Relaxed structures: amorphous Co37Ni33B25Ta5

A learned potential made each cell by melting and quenching, and DFT then relaxed it at 0 K.

A cell of the glass, with its volume free (B25Co36Ni32Ta5), relaxed in r2SCAN:
98
Lattice="9.8421 0 0 0 9.8421 0 0 0 9.8421" pbc="T T T"
Co 8.641 0.356 0.264
Ni 3.04 4.154 0.252
Co 6.826 7.392 0.323
B 7.709 5.507 0.408
Co 0.966 5.73 0.394
Ta 5.241 5.568 0.64
B 3.012 9.7 0.618
Co 3.28 1.846 0.754
Co 1.884 8.035 0.988
Ni 4.379 8.143 0.982
Co 6.471 1.364 1.082
B 4.625 0.431 1.171
B 7.054 9.204 1.179
B 4.7 3.3 1.395
Ni 6.776 3.727 1.427
Co 9.116 4.451 1.446
B 1.383 4.012 1.536
Ta 9.006 7.32 1.754
Co 0.418 9.603 1.793
Co 1.395 1.77 1.92
Ni 8.776 2.148 1.912
Ni 3.043 6.042 1.903
B 6.587 7.801 2.22
Co 7.156 5.895 2.495
Co 3.022 3.621 2.628
Co 2.994 9.758 2.621
Ni 5.663 9.462 2.665
Ni 4.649 1.792 2.809
Co 8.138 9.774 2.845
B 3.162 7.735 2.86
Co 0.942 5.32 3.007
Ni 5.007 6.975 3.282
Ni 1.084 7.72 3.3
Co 0.606 3.031 3.543
Ta 5.374 4.368 3.467
Ni 6.962 2.035 3.622
B 2.644 1.877 3.666
Co 8.294 4.113 3.744
B 8.93 1.577 3.763
B 4.299 8.837 3.926
Co 0.689 0.411 4.022
B 9.171 8.452 4.024
Ni 7.159 7.867 4.184
Co 3.012 5.725 4.289
Co 9.108 6.363 4.364
B 2.443 3.706 4.473
B 7.1 5.726 4.632
Ni 5.878 0.306 4.835
Ni 2.678 8.193 4.841
Co 4.223 2.7 4.994
B 1.232 6.553 5.019
Co 3.613 0.535 5.121
Co 8.473 0.016 5.363
Ni 0.831 4.577 5.389
Co 8.89 2.542 5.462
Ni 6.499 3.427 5.524
B 1.792 0.024 5.588
Co 1.735 2.158 5.56
B 7.086 1.541 5.689
Ni 4.874 8.017 5.67
Ni 5.353 5.535 5.916
Co 0.468 8.317 5.858
Ni 8.24 4.876 6.245
Ni 3.083 4.229 6.281
Co 8.147 7.325 6.388
B 4.91 3.534 6.847
Ta 2.904 6.661 6.811
B 6.211 7.131 6.788
Ni 6.674 9.206 6.797
Co 0.538 0.733 6.919
B 4.682 9.633 6.88
Co 0.268 6.184 6.983
Ni 5.515 1.587 7.068
Co 2.755 9.289 7.189
Ni 0.196 3.115 7.386
Co 8.056 1.428 7.481
Ni 6.784 3.598 7.881
Ta 2.815 2.412 7.986
Ni 8.918 9.082 7.971
Ni 1.74 4.795 8.176
Co 4.401 4.948 8.189
Co 4.91 7.801 8.228
B 7.176 7.872 8.202
Ni 6.772 5.878 8.269
Ni 1.225 7.827 8.392
B 9.767 1.548 8.654
Co 9.014 4.738 8.754
Ni 4.233 0.351 8.902
B 6.601 1.755 8.896
Ni 8.881 7.006 9.031
B 3.047 8.476 9.091
Ni 6.504 9.576 9.124
Ni 1.383 0.301 9.323
Co 5.012 2.877 9.27
Co 3.059 6.483 9.367
Co 8.31 2.684 9.512
Ni 0.896 2.953 9.751
B 0.08 8.573 9.815

A cell of the glass, with its volume free (B25Co38Ni34Ta5), relaxed in r2SCAN:
102
Lattice="10.0019 0 0 0 10.0019 0 0 0 10.0019" pbc="T T T"
Co 7.877 8.069 0.008
B 3.379 2.064 0.097
B 9.888 5.129 0.052
Ni 9.032 0.129 0.326
Co 7.986 5.744 0.293
Ni 4.048 8.211 0.484
Ni 7.358 1.791 0.693
Co 1.378 8.998 0.725
Ni 0.959 3.568 0.815
Ni 1.619 1.286 0.903
B 7.18 3.841 0.912
Ni 0.046 6.977 0.853
B 2.233 7.205 1.019
Ni 6.306 9.568 1.079
Ni 5.303 3.139 1.208
Ta 4.166 5.686 1.327
Co 6.273 7.255 1.619
Ni 3.002 3.246 1.844
Ta 3.753 0.54 2.014
B 8.193 6.78 1.991
B 7.868 0.405 2.139
Co 9.576 1.806 2.114
Co 9.203 4.6 2.089
Ni 6.664 5.105 2.331
Co 1.736 5.567 2.342
Ni 8.937 8.713 2.328
B 1.02 7.886 2.411
B 5.018 8.49 2.471
Co 6.062 1.348 2.697
Ni 3.077 7.988 2.707
Ni 1.23 9.835 2.858
Co 7.621 3.035 2.963
Ni 9.763 6.603 3.279
Ni 1.085 3.466 3.426
Ni 4.528 4.357 3.436
Ni 6.711 9.011 3.41
Ni 5.078 6.632 3.578
Co 3.929 2.201 3.888
Ni 8.237 0.868 4.048
B 9.283 2.724 4.048
B 5.859 2.912 4.042
Ni 7.493 6.829 3.955
B 2.843 3.9 4.357
B 3.136 6.861 4.402
Co 1.414 7.94 4.435
Ni 0.6 1.302 4.46
Ni 2.833 0.127 4.607
Ni 9.103 4.663 4.612
Ni 6.581 4.707 4.721
Co 1.706 5.494 4.817
Co 4.513 8.434 4.779
B 2.19 2.307 4.888
Ni 9.024 8.669 4.908
Ta 5.601 0.64 4.955
B 9.875 6.829 5.19
B 6.034 6.476 5.447
B 0.984 9.553 5.437
Co 4.065 5.493 5.61
Co 6.837 8.418 5.846
B 3.628 1.652 5.857
Ta 7.676 2.668 5.87
B 7.691 0.219 5.951
Ni 5.121 3.081 6.008
Co 0.205 3.026 6.204
Co 8.154 6.41 6.236
Ni 9.516 0.57 6.413
Co 2.76 7.59 6.396
Co 2.623 3.525 6.505
Ni 1.891 1.094 6.641
Co 0.273 5.442 6.599
Co 0.399 8.095 6.847
Ni 5.064 7.472 6.885
Ni 4.075 9.82 6.876
Ni 6.055 5.105 7.094
Ni 6.364 0.808 7.41
B 4.282 4.283 7.541
B 2.144 9.238 7.459
Co 8.374 4.358 7.618
Co 2.385 5.553 7.552
Co 3.979 2.028 7.899
Co 8.275 9.1 7.904
Co 7.05 6.886 8.22
B 3.676 8.355 8.24
Co 8.592 1.691 8.327
Co 0.619 4.106 8.409
Co 9.475 6.542 8.511
Co 0.645 0.139 8.555
Ta 6.288 3.021 8.635
Co 1.754 2.26 8.718
Co 4.184 6.37 8.698
Ni 5.644 8.902 8.744
Co 1.841 7.73 8.86
Ni 3.046 0.097 9.172
B 7.13 0.33 9.263
B 9.827 8.433 9.317
Co 3.612 3.974 9.418
Co 5.93 5.149 9.715
Co 5.158 1.121 9.751
Co 8.78 3.489 9.849
B 5.778 7.219 9.803
B 9.965 1.894 9.878
Co 1.899 5.581 9.882

A cell of the glass, with its volume free (B25Co36Ni32Ta5), relaxed in r2SCAN:
98
Lattice="9.8365 0 0 0 9.8365 0 0 0 9.8365" pbc="T T T"
Ni 2.811 1.261 0.07
Co 3.47 5.644 0.216
Co 8.188 6.992 0.238
B 4.828 7.972 0.201
Ta 9.246 3.983 0.331
Co 8.653 9.461 0.274
Ni 5.822 6.304 0.503
B 6.961 0.587 0.616
Ni 4.029 3.314 0.603
Ni 6.602 3.511 0.651
B 1.708 4.63 0.939
B 7.527 5.285 1.31
B 9.625 7.954 1.396
Co 1.585 9.483 1.436
Co 4.235 9.499 1.366
Co 1.346 6.618 1.476
Ni 8.292 1.808 1.586
B 4.876 4.944 1.616
Co 1.521 2.628 1.687
Ta 6.734 8.362 1.854
B 0.196 1.132 2.007
Ni 6.068 1.21 2.254
Ta 3.848 7.146 2.326
Ni 3.06 4.507 2.399
Co 8.823 6.386 2.433
Ta 3.572 1.806 2.7
Co 0.6 4.681 2.697
Ni 9.114 9.315 2.714
Co 8.063 3.907 2.846
Co 6.324 5.908 2.825
Ni 5.385 3.489 2.885
B 0.073 2.793 3.054
B 5.195 9.559 3.211
Ni 1.315 8.104 3.403
B 6.944 2.42 3.551
Co 1.254 0.855 3.718
Co 3.394 9.488 3.857
Ni 8.684 1.662 4.116
B 7.898 5.404 4.137
Ni 2.144 5.893 4.114
Ni 7.063 9.721 4.123
Ni 1.957 3.331 4.227
Co 4.497 5.274 4.24
Co 7.711 7.52 4.166
Co 5.283 7.773 4.312
B 2.989 7.722 4.468
Co 9.687 6.336 4.599
Ni 5.431 1.537 4.66
B 6.284 6.064 4.85
Co 6.675 3.906 5.011
Co 9.546 8.942 5.004
Ni 2.97 1.415 5.428
Ta 9.345 3.873 5.387
B 1.411 7.323 5.385
B 2.903 4.768 5.592
Ni 4.22 3.325 5.689
B 8.278 0.356 5.755
Co 2.061 9.118 5.851
B 6.46 0.304 5.98
Co 0.519 1.239 5.991
Co 3.627 6.738 5.967
Co 7.862 5.965 6.078
Ni 4.669 9.094 6.24
Ni 7.593 2.041 6.365
B 5.664 7.264 6.374
Ni 1.208 5.607 6.463
Co 7.338 8.459 6.458
Ni 1.823 3.313 6.627
Co 5.447 5.269 6.565
B 5.852 3.236 6.855
Co 9.816 7.7 6.864
B 3.307 0.704 7.253
Ni 5.44 1.24 7.29
Ni 3.249 5.008 7.65
Co 2.23 7.497 7.622
Co 9.023 0.099 7.691
Co 9.622 2.527 7.792
Ni 7.563 3.992 7.761
B 0.474 4.367 7.845
B 1.87 1.778 7.919
Ni 3.796 2.628 8.077
Ni 9.03 5.851 8.138
Ni 6.797 6.689 8.069
Ni 4.512 7.066 8.23
Ni 1.612 9.715 8.193
B 8.322 8.063 8.302
B 5.977 2.743 8.573
Co 5.312 4.613 8.741
Co 4.085 9.432 8.699
Co 7.694 1.714 8.973
Ni 1.356 5.763 9.034
Co 6.427 8.992 8.988
Ni 1.783 3.421 9.146
Co 0.401 7.942 9.265
B 7.351 5.217 9.378
Ni 0.364 1.394 9.766
Co 5.248 1.36 9.797
Co 2.708 7.942 9.828

A cell of the glass, with its volume free (B25Co38Ni34Ta5), relaxed in r2SCAN:
102
Lattice="9.988 0 0 0 9.988 0 0 0 9.988" pbc="T T T"
Co 8.524 3.138 0.188
Ni 2.381 3.419 0.499
Co 9.126 5.401 0.451
Co 0.686 1.203 0.602
B 0.602 8.999 0.753
Ni 6.91 1.607 1.1
Ni 6.502 4.394 1.156
B 1.697 7.576 1.175
Ni 6.096 7.926 1.19
Ni 4.756 2.668 1.254
Ni 3.714 7.363 1.272
Co 4.094 4.998 1.358
Ni 2.524 9.481 1.471
Ta 8.321 9.275 1.584
Ta 4.974 0.069 1.85
Ni 0.368 3.679 1.811
Co 1.749 5.629 1.789
B 8.343 4.034 2.05
Ni 7.644 6.334 1.997
Co 2.548 1.668 2.132
B 5.52 6.204 2.06
Co 9.918 7.396 2.084
Ni 8.959 1.816 2.344
B 9.473 5.447 2.55
Ni 0.553 9.825 2.837
B 5.164 4.13 2.872
Ni 2.993 3.713 3.023
Ni 6.911 3.124 3.236
Ni 2.138 7.677 3.215
Co 4.747 7.927 3.309
Ni 7.029 0.649 3.367
Co 7.003 8.152 3.412
Ni 4.837 1.903 3.533
Ni 3.759 5.819 3.718
Co 3.141 0.128 3.823
Co 0.949 2.455 3.845
B 0.269 7.912 3.927
Co 1.033 5.043 4.012
Ni 6.248 5.722 3.964
Co 8.873 4.158 4.114
Co 8.785 6.62 4.131
B 2.963 2.141 4.287
B 0.272 0.724 4.635
Ni 8.663 1.794 4.731
B 3.332 8.353 4.686
Co 8.686 9.172 4.705
Ni 5.073 3.821 4.907
Co 1.291 9.059 5.092
Ta 5.562 9.583 5.084
B 7.683 5.378 5.346
Co 2.581 3.779 5.522
Ni 6.516 1.862 5.573
B 4.12 5.323 5.586
Ta 2.076 6.612 5.727
Ni 4.632 7.241 5.718
Ni 7.152 7.423 5.721
B 9.789 7.677 5.676
Ni 4.166 1.734 5.834
Co 1.817 1.353 5.881
Co 0.155 3.014 6.149
Co 9.486 5.756 6.302
Ni 3.331 9.434 6.383
Co 9.711 0.308 6.602
Co 7.932 3.796 6.587
Ni 5.994 5.457 6.6
B 8.254 1.814 6.697
B 1.219 4.613 6.767
Co 7.406 9.896 6.869
B 3.747 3.042 7.25
Ni 5.657 3.218 7.388
Co 3.485 5.061 7.433
Co 8.692 7.966 7.444
Ni 1.009 8.366 7.352
B 3.189 1.307 7.547
B 7.233 6.544 7.73
Co 5.939 8.157 7.681
Ni 5.135 0.573 7.794
Ni 3.519 7.466 7.839
Co 1.941 2.959 7.989
Co 1.221 6.137 8.037
Co 1.482 0.515 8.242
Co 9.597 1.917 8.344
Co 9.777 4.283 8.294
B 8.898 6.067 8.324
B 3.353 9.643 8.33
Co 7.245 1.811 8.483
Co 7.302 4.648 8.695
Ni 9.367 9.543 9.11
Co 4.319 3.828 9.234
Ta 5.298 6.277 9.349
Ni 2.176 8.441 9.423
Ni 6.854 9.667 9.51
B 6.242 3.085 9.643
Co 2.738 5.871 9.627
Co 0.11 7.332 9.62
Co 7.751 7.314 9.588
Co 4.602 8.902 9.594
Ni 3.453 1.203 9.711
B 5.493 1.33 9.673
B 0.572 3.096 9.712
B 1.02 4.819 9.883
B 8.515 1.116 9.984
